Relaxed structures: Fm-3m SnTe(110) on P63/mmc WSe2(0001)

4 cells of SnTe(110) on 12 of WSe2(0001), with [001] along [11-20]; the film is strained by +4.1% and −4.3% in the plane and +0.7% along its normal. The learned potential PET-MAD placed the film on the substrate, for up to three pairs of terminations. DFT then relaxed up to 6 Å on each side of the interface, with the rest of the substrate held and the rest of the film rigid, and the same atoms of each slab alone.

The interface (96 Se, 40 Sn, 40 Te and 48 W atoms), relaxed in r2SCAN+rVV10:
224
Lattice="-6.5986 0 0 0 -17.1438 0 0 0 60.48" pbc="T T F"
Se -4.942 -16.198 6.716
Se -1.643 -16.198 6.716
Se -6.592 -13.341 6.716
Se -3.293 -13.341 6.716
Se -4.942 -10.484 6.716
Se -1.643 -10.484 6.716
Se -6.592 -7.626 6.716
Se -3.293 -7.626 6.716
Se -4.942 -4.769 6.716
Se -1.643 -4.769 6.716
Se -6.592 -1.912 6.716
Se -3.293 -1.912 6.716
W -6.595 -15.246 8.38
W -3.296 -15.246 8.38
W -4.945 -12.388 8.38
W -1.646 -12.388 8.38
W -6.595 -9.531 8.38
W -3.296 -9.531 8.38
W -4.945 -6.674 8.38
W -1.646 -6.674 8.38
W -6.595 -3.816 8.38
W -3.296 -3.816 8.38
W -4.945 -0.959 8.38
W -1.646 -0.959 8.38
Se -4.945 -16.198 10.04
Se -1.646 -16.198 10.04
Se -6.595 -13.341 10.04
Se -3.296 -13.341 10.04
Se -4.945 -10.484 10.04
Se -1.646 -10.484 10.04
Se -6.595 -7.627 10.04
Se -3.296 -7.627 10.04
Se -4.945 -4.769 10.04
Se -1.646 -4.769 10.04
Se -6.595 -1.912 10.04
Se -3.296 -1.912 10.04
Se -3.299 -15.239 13.356
Se 0 -15.239 13.356
Se -4.949 -12.382 13.356
Se -1.65 -12.382 13.356
Se -3.299 -9.524 13.356
Se 0 -9.524 13.356
Se -4.949 -6.667 13.356
Se -1.65 -6.667 13.356
Se -3.299 -3.81 13.356
Se 0 -3.81 13.356
Se -4.949 -0.952 13.356
Se -1.65 -0.952 13.356
W -4.949 -16.191 15.023
W -1.65 -16.191 15.023
W -3.299 -13.334 15.023
W 0 -13.334 15.023
W -4.949 -10.477 15.023
W -1.65 -10.477 15.023
W -3.299 -7.619 15.023
W 0 -7.619 15.023
W -4.949 -4.762 15.023
W -1.65 -4.762 15.023
W -3.299 -1.905 15.023
W 0 -1.905 15.023
Se -3.299 -15.239 16.689
Se 0 -15.239 16.689
Se -4.949 -12.382 16.689
Se -1.65 -12.382 16.689
Se -3.299 -9.524 16.689
Se 0 -9.524 16.689
Se -4.949 -6.667 16.689
Se -1.65 -6.667 16.689
Se -3.299 -3.81 16.689
Se 0 -3.81 16.689
Se -4.949 -0.952 16.689
Se -1.65 -0.952 16.689
Se -4.949 -16.191 19.898
Se -1.65 -16.191 19.898
Se -3.299 -13.334 19.898
Se 0 -13.334 19.898
Se -4.949 -10.477 19.898
Se -1.65 -10.477 19.898
Se -3.299 -7.619 19.898
Se 0 -7.619 19.898
Se -4.949 -4.762 19.898
Se -1.65 -4.762 19.898
Se -3.299 -1.905 19.898
Se 0 -1.905 19.898
W -3.299 -15.239 21.564
W 0 -15.239 21.564
W -4.949 -12.382 21.564
W -1.65 -12.382 21.564
W -3.299 -9.524 21.564
W 0 -9.524 21.564
W -4.949 -6.667 21.564
W -1.65 -6.667 21.564
W -3.299 -3.81 21.564
W 0 -3.81 21.564
W -4.949 -0.952 21.564
W -1.65 -0.952 21.564
Se -4.949 -16.191 23.231
Se -1.65 -16.191 23.231
Se -3.299 -13.334 23.231
Se 0 -13.334 23.231
Se -4.949 -10.477 23.231
Se -1.65 -10.477 23.231
Se -3.299 -7.619 23.231
Se 0 -7.619 23.231
Se -4.949 -4.762 23.231
Se -1.65 -4.762 23.231
Se -3.299 -1.905 23.231
Se 0 -1.905 23.231
Se -3.302 -15.221 26.506
Se -0.003 -15.221 26.507
Se -4.951 -12.375 26.5
Se -1.653 -12.371 26.5
Se -3.311 -9.503 26.488
Se -0.012 -9.503 26.491
Se -4.955 -6.648 26.505
Se -1.657 -6.648 26.504
Se -3.304 -3.799 26.502
Se -0.007 -3.802 26.502
Se -4.944 -0.931 26.494
Se -1.647 -0.931 26.491
W -4.95 -16.173 28.17
W -1.653 -16.175 28.171
W -3.3 -13.319 28.175
W -0.002 -13.316 28.172
W -4.96 -10.462 28.15
W -1.663 -10.458 28.153
W -3.306 -7.604 28.168
W -0.007 -7.601 28.167
W -4.955 -4.745 28.173
W -1.66 -4.748 28.176
W -6.596 -1.889 28.153
W -3.294 -1.889 28.157
Se -3.303 -15.226 29.844
Se -0.004 -15.224 29.844
Se -4.95 -12.356 29.837
Se -1.649 -12.351 29.828
Se -3.32 -9.515 29.816
Se -0.011 -9.514 29.818
Se -4.955 -6.653 29.844
Se -1.655 -6.657 29.84
Se -3.31 -3.783 29.835
Se -0.007 -3.786 29.835
Se -4.945 -0.942 29.822
Se -1.638 -0.943 29.816
Te -2.376 -13.486 33.289
Sn -5.859 -9.165 33.347
Te -2.202 -9.163 33.27
Sn -5.969 -4.885 33.348
Te -2.278 -4.895 33.271
Te -2.594 -0.584 33.285
Sn -6.058 -13.505 33.35
Sn -5.495 -0.588 33.382
Sn -2.444 -11.316 35.335
Sn -2.447 -2.751 35.349
Sn -2.508 -15.601 35.385
Te -5.635 -11.334 35.385
Te -5.584 -7.028 35.414
Sn -2.393 -7.034 35.351
Te -5.726 -2.751 35.441
Te -5.77 -15.597 35.469
Sn -5.474 -13.465 37.949
Te -2.496 -13.46 37.9
Sn -5.946 -9.178 37.921
Te -2.292 -9.176 37.889
Sn -5.463 -4.883 37.947
Te -2.489 -4.881 37.9
Sn -5.984 -0.606 37.93
Te -2.325 -0.61 37.899
Te -5.7 -15.604 40.123
Sn -2.401 -15.604 40.123
Te -5.7 -11.318 40.123
Sn -2.401 -11.318 40.123
Te -5.7 -7.032 40.123
Sn -2.401 -7.032 40.123
Te -5.7 -2.746 40.123
Sn -2.401 -2.746 40.123
Sn -5.7 -13.461 42.38
Te -2.401 -13.461 42.38
Sn -5.7 -9.175 42.38
Te -2.401 -9.175 42.38
Sn -5.7 -4.889 42.38
Te -2.401 -4.889 42.38
Sn -5.7 -0.603 42.38
Te -2.401 -0.603 42.38
Te -5.7 -15.604 44.637
Sn -2.401 -15.604 44.637
Te -5.7 -11.318 44.637
Sn -2.401 -11.318 44.637
Te -5.7 -7.032 44.637
Sn -2.401 -7.032 44.637
Te -5.7 -2.746 44.637
Sn -2.401 -2.746 44.637
Sn -5.7 -13.461 46.894
Te -2.401 -13.461 46.894
Sn -5.7 -9.175 46.894
Te -2.401 -9.175 46.894
Sn -5.7 -4.889 46.894
Te -2.401 -4.889 46.894
Sn -5.7 -0.603 46.894
Te -2.401 -0.603 46.894
Te -5.7 -15.604 49.151
Sn -2.401 -15.604 49.151
Te -5.7 -11.318 49.151
Sn -2.401 -11.318 49.151
Te -5.7 -7.032 49.151
Sn -2.401 -7.032 49.151
Te -5.7 -2.746 49.151
Sn -2.401 -2.746 49.151
Sn -5.662 -13.452 51.679
Te -2.261 -13.46 51.677
Sn -5.662 -9.166 51.679
Te -2.261 -9.174 51.677
Sn -5.662 -4.881 51.679
Te -2.261 -4.888 51.677
Sn -5.662 -0.595 51.679
Te -2.261 -0.602 51.677
Sn -2.565 -15.602 53.73
Sn -2.565 -11.316 53.73
Sn -2.565 -7.03 53.73
Sn -2.565 -2.744 53.73
Te -5.509 -15.598 53.769
Te -5.509 -11.312 53.769
Te -5.509 -7.026 53.769
Te -5.509 -2.74 53.769

The strained slab of Fm-3m SnTe(110) alone (40 Sn and 40 Te atoms), relaxed in r2SCAN+rVV10:
80
Lattice="-6.5986 0 0 0 -17.1438 0 0 0 33.6" pbc="T T F"
Te -2.153 -13.46 6.521
Te -2.153 -9.174 6.521
Te -2.153 -4.888 6.521
Te -2.153 -0.602 6.521
Sn -5.804 -13.461 6.646
Sn -5.804 -9.175 6.646
Sn -5.804 -4.889 6.646
Sn -5.804 -0.603 6.646
Sn -2.319 -15.602 8.591
Sn -2.319 -11.316 8.591
Sn -2.319 -7.03 8.591
Sn -2.319 -2.744 8.591
Te -5.482 -15.604 8.679
Te -5.482 -11.318 8.679
Te -5.482 -7.032 8.679
Te -5.482 -2.746 8.679
Sn -5.491 -13.462 11.245
Te -2.508 -13.462 11.2
Sn -5.491 -9.176 11.245
Te -2.508 -9.176 11.2
Sn -5.491 -4.89 11.245
Te -2.508 -4.89 11.2
Sn -5.491 -0.604 11.245
Te -2.508 -0.604 11.2
Te -5.741 -15.605 13.407
Sn -2.442 -15.605 13.407
Te -5.741 -11.319 13.407
Sn -2.442 -11.319 13.407
Te -5.741 -7.034 13.407
Sn -2.442 -7.034 13.407
Te -5.741 -2.748 13.407
Sn -2.442 -2.748 13.407
Sn -5.741 -13.463 15.664
Te -2.442 -13.463 15.664
Sn -5.741 -9.177 15.664
Te -2.442 -9.177 15.664
Sn -5.741 -4.891 15.664
Te -2.442 -4.891 15.664
Sn -5.741 -0.605 15.664
Te -2.442 -0.605 15.664
Te -5.741 -15.605 17.921
Sn -2.442 -15.605 17.921
Te -5.741 -11.319 17.921
Sn -2.442 -11.319 17.921
Te -5.741 -7.034 17.921
Sn -2.442 -7.034 17.921
Te -5.741 -2.748 17.921
Sn -2.442 -2.748 17.921
Sn -5.741 -13.463 20.178
Te -2.442 -13.463 20.178
Sn -5.741 -9.177 20.178
Te -2.442 -9.177 20.178
Sn -5.741 -4.891 20.178
Te -2.442 -4.891 20.178
Sn -5.741 -0.605 20.178
Te -2.442 -0.605 20.178
Te -5.741 -15.605 22.435
Sn -2.442 -15.605 22.435
Te -5.741 -11.319 22.435
Sn -2.442 -11.319 22.435
Te -5.741 -7.034 22.435
Sn -2.442 -7.034 22.435
Te -5.741 -2.748 22.435
Sn -2.442 -2.748 22.435
Sn -5.703 -13.454 24.963
Te -2.303 -13.461 24.962
Sn -5.703 -9.168 24.963
Te -2.303 -9.175 24.962
Sn -5.703 -4.882 24.963
Te -2.303 -4.889 24.962
Sn -5.703 -0.596 24.963
Te -2.303 -0.603 24.962
Sn -2.606 -15.603 27.014
Sn -2.606 -11.317 27.014
Sn -2.606 -7.031 27.014
Sn -2.606 -2.745 27.014
Te -5.55 -15.599 27.053
Te -5.55 -11.313 27.053
Te -5.55 -7.027 27.053
Te -5.55 -2.741 27.053
